Relaxed structures: Au(001) on SiO2(001) (α-cristobalite structure)

The metal film is strained to fit the substrate, and the learned potential PET-MAD placed it. DFT then relaxed the substrate's upper half and the film's two nearest planes, with the rest of the film rigid.

The interface (52 Au, 80 O and 40 Si atoms), relaxed in r2SCAN+rVV10:
172
Lattice="4.8969 9.7939 0 -9.7939 4.8969 0 0 0 31.5169" pbc="T T F"
O -8.647 6.499 5.5
O -3.75 6.499 5.5
O 1.147 6.499 5.5
O -3.75 11.396 5.5
O 1.147 11.396 5.5
Si -3.356 2.886 6.191
Si -8.253 7.783 6.191
Si -3.356 7.783 6.191
Si 1.541 7.783 6.191
Si -3.356 12.68 6.191
O -6.782 3.51 6.319
O -1.885 3.51 6.319
O -6.782 8.407 6.319
O -1.885 8.407 6.319
O 3.012 8.407 6.319
O -4.295 3.777 7.143
O 0.602 3.776 7.143
O -4.295 8.673 7.143
O 0.602 8.673 7.143
O -4.295 13.57 7.143
Si -5.845 3.969 7.555
Si -0.948 3.969 7.555
Si -5.845 8.866 7.555
Si -0.948 8.866 7.555
Si 3.949 8.866 7.555
O -1.179 0.605 7.981
O -6.076 5.502 7.981
O -1.179 5.502 7.981
O -6.076 10.399 7.981
O -1.179 10.399 7.981
O -1.294 3.058 8.854
O -6.191 7.955 8.854
O -1.294 7.955 8.854
O 3.603 7.955 8.854
O -1.294 12.852 8.854
Si -1.528 1.516 9.265
Si -6.425 6.412 9.265
Si -1.528 6.412 9.265
Si -6.425 11.309 9.265
Si -1.528 11.309 9.265
O -7.975 6.21 9.672
O -3.078 6.21 9.672
O 1.819 6.209 9.672
O -3.078 11.106 9.672
O 1.819 11.106 9.672
O -0.628 1.137 10.552
O -5.525 6.034 10.552
O -0.628 6.034 10.552
O -5.525 10.931 10.552
O -0.628 10.931 10.552
Si -8.875 5.818 10.955
Si -3.978 5.818 10.955
Si 0.919 5.818 10.955
Si -3.978 10.715 10.955
Si 0.919 10.715 10.955
O -3.75 4.272 11.357
O 1.147 4.272 11.357
O -3.75 9.169 11.357
O 1.147 9.169 11.357
O -3.75 14.066 11.357
O -3.607 1.837 12.239
O -8.5 6.721 12.235
O -3.634 6.726 12.245
O 1.275 6.721 12.238
O -3.586 11.609 12.236
Si 1.534 3.367 12.637
Si -3.343 13.158 12.609
Si -3.418 3.384 12.674
Si -3.387 8.268 12.657
Si 1.512 8.261 12.659
O -6.69 3.64 12.927
O -1.885 3.648 13.112
O -1.844 8.422 13.101
O 3.064 8.409 13.088
O -6.72 8.455 13.07
O 0.623 3.777 13.894
O 0.6 8.636 13.937
O -4.288 8.694 13.928
O -4.223 13.554 13.89
O -4.356 3.74 13.95
Si -5.922 3.959 14.311
Si -0.904 4.002 14.347
Si 4.031 8.834 14.315
Si -0.943 8.809 14.39
Si -5.834 8.857 14.364
O -1.136 0.599 14.624
O -6.197 5.475 14.792
O -1.081 5.524 14.827
O -1.223 10.346 14.778
O -6.146 10.389 14.764
O -1.623 12.798 15.463
O -1.192 3.054 15.612
O -6.129 7.925 15.647
O 3.827 7.947 15.647
O -1.279 7.922 15.704
Si -1.527 1.505 15.892
Si -1.642 11.285 16.022
Si -6.418 6.405 16.102
Si -6.346 11.331 16.065
Si -1.424 6.378 16.158
O 1.8 11.152 16.192
O 1.904 6.498 16.53
O -2.918 6.044 16.647
O -7.941 6.351 16.649
O -3.064 10.855 16.619
O -4.061 3.677 16.959
O -0.691 1.048 17.189
O -0.572 11.213 17.228
Si -3.994 2.091 17.328
O -5.423 5.914 17.282
O -5.492 10.738 17.303
O -0.432 6.023 17.399
Si -3.976 5.199 17.544
Si -9.006 6.03 17.834
Si -4.005 10.339 17.849
Si 1.134 6.062 17.899
O -3.789 8.791 18.246
O 1.695 4.648 18.425
O -8.701 4.654 18.6
O -3.464 1.806 18.809
Au 0.739 2.961 19.393
Au 1.718 7.585 19.684
Au -3.407 4.997 19.803
Au -5.035 7.46 19.866
Au -2.192 8.832 19.9
Au 4.275 8.909 19.905
Au -3.682 11.533 19.873
Au -7.216 5.705 20.012
Au -6.397 9.995 20.02
Au 0.239 10.182 20.021
Au -1.684 1.949 20.053
Au -6.013 3.15 20.143
Au -0.84 6.256 20.058
Au 0.254 1.442 21.802
Au -1.348 4.127 21.771
Au 1.242 5.532 21.822
Au -7.061 7.895 21.788
Au -4.372 9.414 21.831
Au 2.402 9.669 21.799
Au -3.878 2.604 21.855
Au -5.364 5.268 21.887
Au -2.888 6.826 21.869
Au -0.222 8.254 21.864
Au -1.746 10.879 21.886
Au -5.925 11.985 21.864
Au -3.285 13.52 21.87
Au -1.913 2.038 23.722
Au -6.056 3.168 23.722
Au 0.724 3.545 23.722
Au -3.419 4.675 23.722
Au -7.563 5.805 23.722
Au -0.783 6.181 23.722
Au -4.926 7.311 23.722
Au 1.854 7.688 23.722
Au -2.289 8.818 23.722
Au 4.491 9.195 23.722
Au -6.433 9.948 23.722
Au 0.348 10.325 23.722
Au -3.796 11.455 23.722
Au 0.159 1.473 25.772
Au -3.984 2.603 25.772
Au -1.348 4.11 25.772
Au -5.491 5.24 25.772
Au 1.289 5.616 25.772
Au -2.854 6.746 25.772
Au -6.998 7.877 25.772
Au -0.217 8.253 25.772
Au -4.361 9.383 25.772
Au 2.419 9.76 25.772
Au -1.724 10.89 25.772
Au -5.868 12.02 25.772
Au -3.231 13.527 25.772

The substrate's slab alone (80 O and 40 Si atoms), relaxed in r2SCAN+rVV10:
120
Lattice="4.8969 9.7939 0 -9.7939 4.8969 0 0 0 31.5169" pbc="T T F"
O -8.647 6.499 5.5
O -3.75 6.499 5.5
O 1.147 6.499 5.5
O -3.75 11.396 5.5
O 1.147 11.396 5.5
Si -3.356 2.886 6.191
Si -8.253 7.783 6.191
Si -3.356 7.783 6.191
Si 1.541 7.783 6.191
Si -3.356 12.68 6.191
O -6.782 3.51 6.319
O -1.885 3.51 6.319
O -6.782 8.407 6.319
O -1.885 8.407 6.319
O 3.012 8.407 6.319
O -4.295 3.777 7.143
O 0.602 3.776 7.143
O -4.295 8.673 7.143
O 0.602 8.673 7.143
O -4.295 13.57 7.143
Si -5.845 3.969 7.555
Si -0.948 3.969 7.555
Si -5.845 8.866 7.555
Si -0.948 8.866 7.555
Si 3.949 8.866 7.555
O -1.179 0.605 7.981
O -6.076 5.502 7.981
O -1.179 5.502 7.981
O -6.076 10.399 7.981
O -1.179 10.399 7.981
O -1.294 3.058 8.854
O -6.191 7.955 8.854
O -1.294 7.955 8.854
O 3.603 7.955 8.854
O -1.294 12.852 8.854
Si -1.528 1.516 9.265
Si -6.425 6.412 9.265
Si -1.528 6.412 9.265
Si -6.425 11.309 9.265
Si -1.528 11.309 9.265
O -7.975 6.21 9.672
O -3.078 6.21 9.672
O 1.819 6.209 9.672
O -3.078 11.106 9.672
O 1.819 11.106 9.672
O -0.628 1.137 10.552
O -5.525 6.034 10.552
O -0.628 6.034 10.552
O -5.525 10.931 10.552
O -0.628 10.931 10.552
Si -8.875 5.818 10.955
Si -3.978 5.818 10.955
Si 0.919 5.818 10.955
Si -3.978 10.715 10.955
Si 0.919 10.715 10.955
O -3.75 4.272 11.357
O 1.147 4.272 11.357
O -3.75 9.169 11.357
O 1.147 9.169 11.357
O -3.75 14.066 11.357
O -3.614 1.822 12.242
O -8.507 6.716 12.245
O -3.572 6.731 12.233
O 1.284 6.719 12.241
O -3.622 11.615 12.25
Si -3.37 3.363 12.641
Si 1.536 3.365 12.625
Si -3.39 13.164 12.638
Si -3.354 8.279 12.652
Si 1.513 8.264 12.651
O -6.724 3.605 12.97
O -6.704 8.467 13
O -1.822 3.551 13.054
O -1.836 8.546 13.128
O 3.062 8.457 13.064
O -4.282 3.759 13.92
O 0.656 3.777 13.912
O -4.279 8.638 13.931
O 0.619 8.629 13.942
O -4.281 13.575 13.922
Si -0.898 3.929 14.323
Si -5.849 3.97 14.266
Si -5.831 8.855 14.297
Si 3.959 8.86 14.348
Si -0.904 8.868 14.421
O -6.024 5.533 14.67
O -1.164 5.477 14.72
O -6.073 10.398 14.7
O 3.668 10.384 14.764
O -1.077 10.383 14.919
O -1.399 12.892 15.529
O -1.176 3.043 15.629
O 3.661 7.922 15.635
O -6.222 7.958 15.581
O -1.272 7.886 15.662
Si -1.453 6.347 16.05
Si -6.475 6.419 15.953
Si -6.358 11.278 16.03
Si -1.546 1.519 16.067
Si -1.45 11.39 16.143
O -8.013 6.172 16.323
O -2.98 6.066 16.546
O 1.896 6.194 16.505
O -2.996 11.092 16.541
O 1.815 11.263 16.465
Si -4.135 5.19 17.14
O -5.518 5.943 17.201
O -5.42 10.766 17.24
O -0.588 1.014 17.275
Si 0.956 5.165 17.3
O -0.501 5.836 17.258
Si -3.959 10.107 17.342
Si -8.89 5.384 17.427
O -0.525 11.296 17.426
O -3.973 3.706 17.455
Si -3.896 1.988 17.832
O 1.335 3.813 17.856
O -3.639 8.733 17.89
O -8.364 4.214 18.227
O -3.301 1.75 19.203

The strained film alone (52 Au atoms), relaxed in r2SCAN+rVV10:
52
Lattice="4.8969 9.7939 0 -9.7939 4.8969 0 0 0 31.5169" pbc="T T F"
Au -1.867 2.074 20.005
Au -6.051 3.158 20.004
Au 0.676 3.609 20.005
Au -3.419 4.701 19.982
Au -7.52 5.751 20.007
Au -0.793 6.198 19.995
Au -4.949 7.308 19.998
Au 1.857 7.713 19.994
Au -2.289 8.815 20.004
Au 4.509 9.199 20.008
Au -6.444 9.95 20.006
Au 0.334 10.309 20.001
Au -3.793 11.44 20.002
Au 0.183 1.48 21.835
Au -3.977 2.592 21.837
Au -2.862 6.753 21.845
Au -7.03 7.877 21.824
Au -4.368 9.374 21.842
Au 2.429 9.778 21.836
Au -1.724 10.888 21.85
Au -5.867 12.022 21.845
Au -1.369 4.13 21.866
Au -5.475 5.23 21.858
Au 1.292 5.638 21.852
Au -0.215 8.251 21.851
Au -3.233 13.512 21.854
Au -1.913 2.038 23.722
Au -6.056 3.168 23.722
Au 0.724 3.545 23.722
Au -3.419 4.675 23.722
Au -7.563 5.805 23.722
Au -0.783 6.181 23.722
Au -4.926 7.311 23.722
Au 1.854 7.688 23.722
Au -2.289 8.818 23.722
Au 4.491 9.195 23.722
Au -6.433 9.948 23.722
Au 0.348 10.325 23.722
Au -3.796 11.455 23.722
Au 0.159 1.473 25.772
Au -3.984 2.603 25.772
Au -1.348 4.11 25.772
Au -5.491 5.24 25.772
Au 1.289 5.616 25.772
Au -2.854 6.746 25.772
Au -6.998 7.877 25.772
Au -0.217 8.253 25.772
Au -4.361 9.383 25.772
Au 2.419 9.76 25.772
Au -1.724 10.89 25.772
Au -5.868 12.02 25.772
Au -3.231 13.527 25.772

The substrate's slab alone (80 O and 40 Si atoms), relaxed in r2SCAN+rVV10:
120
Lattice="4.8969 9.7939 0 -9.7939 4.8969 0 0 0 31.5169" pbc="T T F"
O -8.647 6.499 5.5
O -3.75 6.499 5.5
O 1.147 6.499 5.5
O -3.75 11.396 5.5
O 1.147 11.396 5.5
Si -3.356 2.886 6.191
Si -8.253 7.783 6.191
Si -3.356 7.783 6.191
Si 1.541 7.783 6.191
Si -3.356 12.68 6.191
O -6.782 3.51 6.319
O -1.885 3.51 6.319
O -6.782 8.407 6.319
O -1.885 8.407 6.319
O 3.012 8.407 6.319
O -4.295 3.777 7.143
O 0.602 3.776 7.143
O -4.295 8.673 7.143
O 0.602 8.673 7.143
O -4.295 13.57 7.143
Si -5.845 3.969 7.555
Si -0.948 3.969 7.555
Si -5.845 8.866 7.555
Si -0.948 8.866 7.555
Si 3.949 8.866 7.555
O -1.179 0.605 7.981
O -6.076 5.502 7.981
O -1.179 5.502 7.981
O -6.076 10.399 7.981
O -1.179 10.399 7.981
O -1.294 3.058 8.854
O -6.191 7.955 8.854
O -1.294 7.955 8.854
O 3.603 7.955 8.854
O -1.294 12.852 8.854
Si -1.528 1.516 9.265
Si -6.425 6.412 9.265
Si -1.528 6.412 9.265
Si -6.425 11.309 9.265
Si -1.528 11.309 9.265
O -7.975 6.21 9.672
O -3.078 6.21 9.672
O 1.819 6.209 9.672
O -3.078 11.106 9.672
O 1.819 11.106 9.672
O -0.628 1.137 10.552
O -5.525 6.034 10.552
O -0.628 6.034 10.552
O -5.525 10.931 10.552
O -0.628 10.931 10.552
Si -8.875 5.818 10.955
Si -3.978 5.818 10.955
Si 0.919 5.818 10.955
Si -3.978 10.715 10.955
Si 0.919 10.715 10.955
O -3.75 4.272 11.357
O 1.147 4.272 11.357
O -3.75 9.169 11.357
O 1.147 9.169 11.357
O -3.75 14.066 11.357
O -3.595 1.824 12.239
O -8.492 6.721 12.239
O -3.595 6.721 12.239
O 1.302 6.721 12.239
O -3.595 11.618 12.239
Si -3.368 3.37 12.64
Si 1.529 3.37 12.64
Si -3.368 8.267 12.64
Si 1.529 8.267 12.64
Si -3.368 13.164 12.64
O -6.718 3.586 13.044
O -1.821 3.586 13.044
O -6.718 8.483 13.044
O -1.821 8.483 13.044
O 3.076 8.483 13.044
O -4.268 3.761 13.924
O 0.629 3.761 13.924
O -4.268 8.658 13.924
O 0.629 8.658 13.924
O -4.268 13.555 13.924
Si -5.819 3.964 14.33
Si -0.922 3.964 14.33
Si -5.819 8.861 14.33
Si -0.922 8.861 14.33
Si 3.975 8.861 14.33
O -1.157 0.611 14.741
O -6.054 5.508 14.741
O -1.157 5.508 14.741
O -6.054 10.405 14.741
O -1.157 10.405 14.741
O -1.27 3.055 15.615
O -6.167 7.951 15.615
O -1.27 7.952 15.615
O 3.627 7.951 15.615
O -1.27 12.848 15.615
Si -1.501 1.52 16.041
Si -6.398 6.417 16.041
Si -1.501 6.417 16.041
Si -6.398 11.314 16.041
Si -1.501 11.314 16.041
O -7.946 6.224 16.454
O -3.049 6.224 16.454
O 1.848 6.224 16.454
O -3.049 11.121 16.454
O 1.848 11.121 16.454
O -0.563 1.06 17.274
O -5.46 5.957 17.274
O -0.563 5.957 17.274
O -5.46 10.854 17.274
O -0.563 10.854 17.274
Si -8.887 5.33 17.401
Si -3.99 5.33 17.401
Si 0.907 5.33 17.401
Si -3.99 10.227 17.401
Si 0.907 10.227 17.401
O -3.598 4.039 18.086
O 1.299 4.039 18.086
O -3.598 8.936 18.086
O 1.299 8.936 18.086
O -3.598 13.833 18.086

The strained film alone (52 Au atoms), relaxed in r2SCAN+rVV10:
52
Lattice="4.8969 9.7939 0 -9.7939 4.8969 0 0 0 31.5169" pbc="T T F"
Au -2.04 1.041 20.744
Au 0.597 2.548 20.744
Au -3.547 3.678 20.744
Au -7.69 4.808 20.744
Au -0.91 5.185 20.744
Au -5.054 6.315 20.744
Au 1.727 6.691 20.744
Au -2.417 7.821 20.744
Au -6.56 8.951 20.744
Au 0.22 9.328 20.744
Au -3.924 10.458 20.744
Au -1.287 11.965 20.744
Au -5.43 13.095 20.744
Au 0.034 0.478 22.587
Au -1.473 3.115 22.587
Au -5.616 4.245 22.587
Au 1.164 4.621 22.587
Au -2.98 5.751 22.587
Au -7.123 6.881 22.587
Au -0.343 7.258 22.587
Au -4.486 8.388 22.587
Au 2.294 8.765 22.587
Au -1.85 9.895 22.587
Au -5.993 11.025 22.587
Au 0.787 11.402 22.587
Au -3.356 12.532 22.587
Au -2.033 1.047 24.458
Au 0.604 2.554 24.458
Au -3.54 3.684 24.458
Au -7.683 4.814 24.458
Au -0.903 5.191 24.458
Au -5.047 6.321 24.458
Au 1.734 6.698 24.458
Au -2.41 7.828 24.458
Au -6.553 8.958 24.458
Au 0.227 9.334 24.458
Au -3.917 10.464 24.458
Au -1.28 11.971 24.458
Au -5.423 13.101 24.458
Au 0.039 0.482 26.508
Au -1.468 3.119 26.508
Au -5.612 4.249 26.508
Au 1.169 4.626 26.508
Au -2.975 5.756 26.508
Au -7.118 6.886 26.508
Au -0.338 7.263 26.508
Au -4.482 8.393 26.508
Au 2.299 8.769 26.508
Au -1.845 9.899 26.508
Au -5.988 11.03 26.508
Au 0.792 11.406 26.508
Au -3.351 12.536 26.508
